Relaxed surfaces of Pb2InYCa2Te6 (C2/m)

Miller indices refer to the conventional cell with roughly a = 7.8 Å, b = 13.6 Å, c = 8.0 Å, beta = 109.2°. A slab's termination, or an adsorbate's site, needn't be the most stable one. Unless it was free, the lattice is the bulk crystal's, which may come from another functional.

A (131) slab (8 Ca, 4 In, 8 Pb, 24 Te and 4 Y atoms), relaxed in r2SCAN:
48
Lattice="10.2543 0 0 4.1908 12.2783 0 0 0 25.2228" pbc="T T F"
Te 9.427 3.605 7.583
In 8.709 10.767 7.628
Te 3.64 5.61 7.734
Te 7.529 7.47 7.677
Te 5.449 11.784 7.679
Te 5.579 1.691 7.8
Te 11.868 9.716 7.821
Ca 8.559 0.54 7.938
Pb 10.672 6.597 7.921
Ca 4.573 8.69 7.901
Pb 2.515 2.495 8.018
Y 6.552 4.572 8.063
Pb 7.62 7.677 10.786
Pb 5.574 11.744 10.787
In 9.674 3.545 10.867
Ca 3.553 5.635 10.912
Y 11.802 9.738 10.852
Te 8.855 10.726 10.933
Te 8.585 0.373 11.033
Ca 5.605 1.509 11.011
Te 6.549 4.615 11.013
Te 10.818 6.784 10.996
Te 4.506 8.697 10.977
Te 2.628 2.562 11.121
Te 11.817 9.716 14.102
Te 9.939 3.582 14.245
Te 3.627 5.495 14.227
Te 7.896 7.663 14.21
Ca 8.84 10.769 14.212
Te 5.86 11.906 14.19
Te 5.591 1.553 14.29
Ca 10.892 6.643 14.311
Pb 8.871 0.535 14.436
Y 2.643 2.541 14.371
Pb 6.825 4.601 14.437
In 4.771 8.734 14.356
Y 7.893 7.707 17.16
Pb 11.93 9.783 17.204
Ca 9.872 3.589 17.322
Pb 3.773 5.681 17.302
Ca 5.886 11.739 17.285
Te 2.577 2.562 17.402
Te 8.866 10.588 17.423
Te 8.996 0.495 17.543
Te 6.916 4.808 17.545
Te 10.805 6.668 17.489
In 5.736 1.511 17.595
Te 5.018 8.673 17.64

A (001) slab (8 Ca, 4 In, 8 Pb, 24 Te and 4 Y atoms), relaxed in r2SCAN:
48
Lattice="7.8435 0 0 -0.1889 13.6926 0 0 0 30.4633" pbc="T T F"
In 5.838 3.412 7.806
Pb 1.851 5.712 8.15
Pb 5.705 12.441 8.173
Te 4.666 1.132 9.646
Te 0.541 3.399 9.643
Te 4.46 5.682 9.647
Te 0.673 7.936 9.66
Te 4.393 10.232 9.652
Te 0.427 12.619 9.657
Y 7.191 1.066 11.448
Y 3.19 7.961 11.427
Ca 7.032 10.275 11.385
Ca 3.074 12.497 11.42
Ca 3.214 3.405 11.475
Ca 7.149 5.716 11.461
Te 1.918 1.135 13.205
Te 5.914 3.29 13.242
Te 1.914 5.744 13.222
Te 5.759 8.013 13.205
Te 1.889 10.112 13.232
Te 5.685 12.594 13.213
Pb 4.596 1.105 15.206
In 4.545 5.674 15.232
Pb 0.589 7.948 15.232
Pb 4.444 10.214 15.232
In 0.488 12.488 15.231
Pb 0.625 3.365 15.258
Te 7.151 1.179 17.222
Te 3.144 8.049 17.231
Te 3.119 12.417 17.241
Te 3.304 3.334 17.259
Te 7.191 5.568 17.251
Te 7.117 10.149 17.258
Ca 2.007 1.064 18.988
Y 5.874 3.403 19.016
Ca 1.959 5.665 19.043
Y 1.842 10.201 19.036
Ca 5.728 12.446 19.002
Ca 5.844 7.887 19.078
Te 4.681 1.07 20.82
Te 0.556 3.337 20.818
Te 4.606 5.542 20.806
Te 0.64 7.93 20.812
Te 4.36 10.226 20.804
Te 0.573 12.479 20.816
Pb 7.172 5.721 22.29
Pb 3.182 12.45 22.313
In 7.228 1.057 22.657

A (10-1) slab (8 Ca, 4 In, 8 Pb, 24 Te and 4 Y atoms), relaxed in r2SCAN:
48
Lattice="9.2773 0 0 0 13.5307 0 0 0 25.3201" pbc="T T F"
Te 2.344 0 7.593
In 9.18 6.765 7.611
Te 2.5 4.537 7.758
Te 6.759 4.551 7.783
Te 2.5 8.993 7.758
Te 6.759 8.98 7.783
Te 6.935 0 7.929
Pb 0.042 2.237 7.983
Ca 4.632 2.251 7.994
Pb 0.042 11.294 7.983
Ca 4.632 11.28 7.994
Y 4.657 6.765 8.068
In 2.376 0 10.852
Pb 2.34 4.518 10.887
Ca 6.948 4.521 10.939
Pb 2.34 9.013 10.887
Ca 6.948 9.01 10.939
Y 6.905 0 11.027
Te 9.121 2.227 11.045
Te 4.631 6.765 11.032
Te 9.121 11.304 11.045
Te 4.769 2.239 11.084
Te 9.233 6.765 11.12
Te 4.769 11.291 11.084
Te 6.906 0 14.2
Te 2.093 4.526 14.236
Te 2.093 9.005 14.236
Te 2.231 0 14.288
Te 7.018 4.539 14.275
Y 9.234 6.765 14.293
Te 7.018 8.992 14.275
Pb 4.522 2.247 14.433
Ca 9.191 2.245 14.381
Pb 4.522 11.283 14.433
Ca 9.191 11.286 14.381
In 4.485 6.765 14.468
Y 2.205 0 17.252
Ca 2.229 4.514 17.326
Pb 6.82 4.529 17.338
Ca 2.229 9.016 17.326
Pb 6.82 9.002 17.338
Te 9.204 6.765 17.391
Te 0.103 2.214 17.537
Te 0.103 11.316 17.537
Te 4.362 2.228 17.562
Te 4.362 11.303 17.562
In 6.959 0 17.709
Te 4.518 6.765 17.727

A (110) slab (8 Ca, 4 In, 8 Pb, 24 Te and 4 Y atoms), relaxed in r2SCAN:
48
Lattice="8.012 0 0 2.5665 15.4756 0 0 0 28.434" pbc="T T F"
In 2.62 9.257 7.68
Te 5.43 14.289 8.24
Te 4.063 6.55 8.289
Ca 6.471 11.527 9.047
Ca 5.159 3.716 9.051
Te 6.563 0.953 9.31
Te 7.867 8.69 9.298
Pb 2.895 13.743 9.754
Pb 1.572 5.766 9.972
Te 2.636 2.789 10.42
Te 3.922 10.466 10.357
Y 6.602 15.446 10.814
Y 5.319 7.706 10.862
Te 6.548 4.931 11.454
Te 7.816 12.654 11.497
Pb 7.846 1.96 11.946
Pb 9.122 9.736 11.985
Te 2.806 6.88 12.524
Te 4.052 14.603 12.463
Ca 3.962 3.906 13.109
Ca 5.229 11.664 13.079
Te 5.222 1.061 13.525
Te 6.514 8.82 13.534
In 8.015 5.879 14.248
In 9.293 13.689 14.186
Te 1.507 3.032 14.909
Te 2.782 10.748 14.9
Ca 2.767 0.187 15.325
Ca 4.066 7.904 15.355
Te 6.489 12.688 15.91
Te 5.244 4.965 15.972
Pb 8.185 9.832 16.449
Pb 6.894 2.133 16.488
Te 1.479 6.914 16.937
Te 2.747 14.637 16.98
Y 2.693 4.122 17.62
Y 3.976 11.862 17.572
Te 4.092 1.303 18.014
Te 5.374 9.102 18.077
Pb 7.723 13.802 18.463
Pb 6.4 5.825 18.68
Te 8.178 3.14 19.124
Te 9.44 10.878 19.136
Ca 1.57 0.376 19.383
Ca 2.825 8.041 19.387
Te 5.232 13.018 20.145
Te 3.866 5.279 20.194
In 6.675 10.311 20.754
